Relaxed structures from a DFT study of the aqueous cleavage of the Zr-O bond of Zr(OH)3-OZr(OH)3 (a cluster model of ZrO2) by water (helped by NH3); 3 further explicit waters, hydrolysis

They can include metastable forms and fragments. Learned potentials proposed many of the starting structures.

The reactants' complex (17 H, 1 N, 11 O and 2 Zr atoms, singlet), relaxed in B3LYP-D4 in a continuum of water:
31
pbc="F F F"
O 2.699 0.797 1.944
Zr 1.098 1.721 1.126
O 1.489 3.529 1.817
O -0.721 1.557 2.092
O 0.579 -0.245 0.359
Zr -1.028 -0.946 -1.009
O -1.853 -2.252 0.371
O 0.432 -2.36 -1.574
O -2.222 -1.328 -2.599
O 0.012 0.553 -2.44
N -1.466 -1.018 2.815
O 1.224 2.255 -0.855
O -2.059 0.613 -0.211
O 1.681 -1.255 -3.658
H 3.373 1.306 2.415
H 1.327 -1.624 -4.481
H -1.051 2.299 2.619
H -1.579 -3.181 0.375
H 1.108 -2.716 -0.982
H -2.216 -0.986 -3.502
H -1.781 1.067 0.608
H 0.516 1.247 -1.914
H 1.335 -0.851 0.357
H -1.64 -1.542 1.913
H -0.701 -1.469 3.328
H 1.363 3.177 -1.117
H 0.668 0.082 -3.008
H 1.671 4.415 2.142
H -2.308 -1.036 3.398
H 1.253 -1.787 -2.925
H -1.2 -0.023 2.597

The products' complex (17 H, 1 N, 11 O and 2 Zr atoms, singlet), relaxed in B3LYP-D4 in a continuum of water:
31
pbc="F F F"
O 2.818 1.476 -0.037
Zr 1.016 1.409 1.043
O 1.707 2.439 2.633
O -0.959 1.33 1.81
O 1.171 -0.571 1.237
Zr -1.363 -1.215 -1.31
O -2.012 -2.539 0.137
O 0.5 -2.024 -1.067
O -2.366 -1.736 -2.955
O -0.164 0.48 -2.259
N -1.771 -1.183 2.569
O 0.174 2.479 -0.542
O -2.319 0.273 -0.396
O 2.455 -0.178 -2.124
H 3.131 2.313 -0.411
H 3.128 -0.037 -2.806
H -1.457 2.124 2.053
H -1.61 -3.418 0.186
H 1.266 -1.623 -1.518
H -2.087 -2.42 -3.582
H -1.903 0.743 0.364
H -0.134 1.294 -1.667
H 0.967 -1.189 0.5
H -1.486 -0.189 2.344
H -1.868 -1.736 1.676
H 0.785 3.056 -1.023
H 0.793 0.264 -2.402
H 2.627 2.735 2.681
H -2.662 -1.184 3.074
H 2.679 0.442 -1.369
H -1.057 -1.617 3.162
